Relaxed crystal structures

SrCoRuO3(O2) (P21/c), relaxed in r2SCAN+U:
{"group": "P2_1/c", "cell": {"a": 5.3, "b": 7.674, "c": 10.238, "beta": 108.43}, "sites": [["Sr", "4e", 0.0465, 0.1261, 0.315], ["Co", "4e", 0.4482, 0.1852, 0.6162], ["Ru", "4e", 0.2787, 0.576, 0.5515], ["O", "4e", 0.1118, 0.1614, 0.0467], ["O", "4e", 0.3594, -0.0431, 0.8758], ["O", "4e", 0.2488, 0.6205, 0.7302], ["O", "4e", 0.2612, 0.5405, 0.0529], ["O", "4e", 0.5503, 0.1846, 0.4397]]}

NaY2RuO6 (P21/c), relaxed in r2SCAN:
{"group": "P2_1/c", "cell": {"a": 5.363, "b": 5.777, "c": 9.367, "beta": 123.29}, "sites": [["Na", "2a", 0, 0, 0], ["Y", "4e", 0.217, 0.0729, 0.7419], ["Ru", "2d", 0.5, 0, 0.5], ["O", "4e", 0.1484, 0.1726, 0.4452], ["O", "4e", 0.2543, 0.718, 0.4161], ["O", "4e", 0.4105, 0.0681, 0.2719]]}

BaLaMgRuO6 (Pc), relaxed in r2SCAN:
{"group": "Pc", "cell": {"a": 5.656, "b": 5.652, "c": 9.74, "beta": 125.32}, "sites": [["Ba", "2a", 0, 0.2439, 0], ["La", "2a", 0.492, 0.2716, 0.5008], ["Mg", "2a", 0.7501, 0.2462, 0.2508], ["Ru", "2a", 0.2509, 0.2493, 0.7502], ["O", "2a", 0.0322, 0.4929, 0.775], ["O", "2a", 0.0673, 0.0162, 0.2837], ["O", "2a", 0.4647, 0.5044, 0.2226], ["O", "2a", 0.4817, 0.0306, 0.7159], ["O", "2a", 0.5296, 0.2641, 0.9925], ["O", "2a", 0.9345, 0.2477, 0.5075]]}
